Relaxed structures: R-3c Ni3C(01-12) on P42/mnm GeO2(110)

3 cells of Ni3C(01-12) on 4 of GeO2(110), with [20-2-1] along [1-11]; the film is strained by +4.7% and +0.1% in the plane and −1.6% along its normal. The learned potential PET-MAD placed the film on the substrate, for up to three pairs of terminations. DFT then relaxed up to 6 Å on each side of the interface, with the rest of the substrate held and the rest of the film rigid, and the same atoms of each slab alone.

The strained slab of R-3c Ni3C(01-12) alone (24 C and 72 Ni atoms), relaxed in r2SCAN+rVV10:
96
Lattice="2.8753 6.2219 0 -8.6258 6.2219 0 0 0 25.6" pbc="T T F"
Ni -2.297 1.801 6.946
Ni 0.245 2.551 6.946
Ni -4.214 5.95 6.947
Ni -1.671 6.697 6.945
Ni -6.132 10.099 6.946
Ni -3.589 10.847 6.945
Ni -4.079 3.72 7.921
Ni -1.38 4.112 7.901
Ni 0.713 5.793 7.92
Ni -8.088 6.186 7.902
Ni -5.996 7.869 7.921
Ni -3.294 8.259 7.902
C 0.798 1.732 8.405
C -2.552 2.741 8.412
C -1.119 5.88 8.406
C -4.469 6.89 8.412
C -3.036 10.028 8.405
C -6.386 11.038 8.413
Ni -1.008 1.773 9.073
Ni 1.062 3.489 9.095
Ni -5.648 5.563 9.094
Ni -2.926 5.921 9.073
Ni -0.856 7.637 9.094
Ni -4.842 10.069 9.073
Ni -2.652 3.578 10.093
Ni -0.564 5.236 10.091
Ni 2.14 5.653 10.094
Ni -7.273 7.31 10.091
Ni -4.569 7.727 10.094
Ni -2.481 9.384 10.091
Ni -0.266 2.927 11.216
Ni -4.237 5.317 11.196
Ni -2.182 7.075 11.216
Ni 0.555 7.391 11.196
Ni -6.153 9.465 11.196
Ni -4.099 11.223 11.216
C -2.1 2.951 11.736
C -5.452 3.983 11.735
C -0.66 6.057 11.735
C -4.017 7.099 11.736
C -7.369 8.131 11.735
C -5.934 11.247 11.736
Ni 0.059 0.572 12.309
Ni -3.928 2.986 12.286
Ni -1.858 4.72 12.309
Ni 0.865 5.06 12.286
Ni -5.844 7.134 12.286
Ni -3.775 8.868 12.309
Ni -1.554 2.301 13.386
Ni 1.144 2.743 13.386
Ni -5.565 4.817 13.386
Ni -3.471 6.449 13.386
Ni -0.773 6.891 13.386
Ni -5.388 10.597 13.386
Ni -3.166 4.139 14.475
Ni -0.439 4.482 14.45
Ni 1.626 6.213 14.475
Ni -7.148 6.556 14.45
Ni -5.083 8.287 14.475
Ni -2.356 8.63 14.45
C -1.635 3.135 15.021
C -4.996 4.187 15.022
C -0.204 6.261 15.022
C -3.552 7.283 15.021
C -6.913 8.335 15.022
C -5.469 11.431 15.021
Ni -0.111 2.138 15.581
Ni -4.758 5.957 15.611
Ni -2.027 6.286 15.581
Ni 0.034 8.031 15.611
Ni -6.675 10.105 15.611
Ni -3.944 10.434 15.581
Ni -4.443 3.572 16.656
Ni -1.716 3.949 16.654
Ni 0.349 5.646 16.656
Ni -6.36 7.72 16.656
Ni -3.633 8.097 16.654
Ni -5.55 12.245 16.654
Ni -1.407 1.563 17.837
Ni -3.324 5.711 17.837
Ni -5.241 9.859 17.837
Ni 0.649 3.303 17.857
Ni -6.06 5.377 17.857
Ni -1.268 7.451 17.857
C -1.164 3.303 18.37
C -4.548 4.406 18.364
C 0.245 6.48 18.364
C -3.081 7.451 18.37
C -6.464 8.554 18.364
C -4.998 11.599 18.37
Ni -3.025 3.339 18.621
Ni 1.767 5.413 18.621
Ni -4.942 7.487 18.621
Ni -0.978 5.113 18.655
Ni -7.686 7.187 18.655
Ni -2.894 9.261 18.655

The strained slab of R-3c Ni3C(01-12) alone (24 C and 72 Ni atoms), relaxed in r2SCAN+rVV10:
96
Lattice="2.8753 6.2219 0 -8.6258 6.2219 0 0 0 25.6" pbc="T T F"
Ni -2.444 2.104 6.96
Ni -0.389 3.892 6.994
Ni -7.098 5.966 6.994
Ni -4.361 6.252 6.96
Ni -2.306 8.04 6.994
Ni -6.278 10.4 6.96
C 1.113 2.812 7.234
C -2.261 3.904 7.233
C -5.596 4.885 7.234
C 2.531 5.978 7.233
C -0.804 6.959 7.234
C -4.178 8.052 7.233
Ni -0.117 1.505 7.737
Ni -4.083 3.905 7.729
Ni -2.034 5.652 7.737
Ni 0.709 5.979 7.729
Ni -6 8.053 7.729
Ni -3.951 9.8 7.737
Ni -1.701 3.278 8.954
Ni 1.028 3.639 8.953
Ni -5.681 5.713 8.953
Ni -3.618 7.426 8.954
Ni -0.89 7.787 8.953
Ni -5.534 11.574 8.954
Ni -3.297 5.083 10.002
Ni -0.572 5.418 9.979
Ni 1.495 7.156 10.002
Ni -7.281 7.492 9.978
Ni -5.214 9.231 10.002
Ni -2.489 9.566 9.978
C -1.773 4.091 10.579
C -5.119 5.11 10.579
C -8.482 6.165 10.579
C -0.327 7.184 10.579
C -3.69 8.239 10.579
C -7.036 9.258 10.579
Ni -0.243 3.089 11.14
Ni -6.952 5.164 11.141
Ni -2.16 7.238 11.141
Ni -2.965 2.738 11.161
Ni 1.827 4.813 11.161
Ni -4.882 6.886 11.161
Ni 0.054 0.771 12.214
Ni -4.561 4.478 12.214
Ni -1.863 4.919 12.214
Ni 0.231 6.551 12.214
Ni -6.478 8.626 12.214
Ni -3.78 9.067 12.214
Ni -1.564 2.501 13.292
Ni 0.506 4.235 13.316
Ni -6.203 6.309 13.316
Ni -3.481 6.649 13.292
Ni -1.411 8.383 13.316
Ni -5.398 10.796 13.292
C -1.331 4.27 13.866
C -4.685 5.307 13.863
C -8.04 6.344 13.866
C 0.108 7.381 13.863
C -3.248 8.418 13.866
C -6.602 9.455 13.863
Ni 0.815 1.902 14.412
Ni -3.158 4.297 14.386
Ni -1.102 6.05 14.412
Ni 1.635 6.371 14.386
Ni -5.074 8.445 14.386
Ni -3.019 10.198 14.412
Ni -0.76 3.643 15.5
Ni -7.469 5.717 15.5
Ni -4.763 6.134 15.504
Ni -2.677 7.791 15.5
Ni 0.029 8.208 15.504
Ni -6.68 10.282 15.504
Ni -0.493 1.31 16.542
Ni -4.469 3.716 16.512
Ni -2.41 5.458 16.542
Ni 0.324 5.79 16.512
Ni -6.385 7.864 16.512
Ni -4.327 9.606 16.542
C -0.866 4.479 17.187
C -4.21 5.479 17.191
C -7.575 6.553 17.187
C 0.582 7.553 17.191
C -2.783 8.627 17.187
C -6.127 9.627 17.191
Ni -2.049 3.116 17.681
Ni 0.664 3.478 17.654
Ni -6.045 5.552 17.654
Ni -3.966 7.264 17.681
Ni -1.252 7.626 17.654
Ni -5.883 11.412 17.681
Ni -3.662 4.657 18.657
Ni -1.121 5.423 18.659
Ni 1.13 6.731 18.657
Ni -7.83 7.497 18.659
Ni -5.579 8.805 18.657
Ni -3.038 9.571 18.659
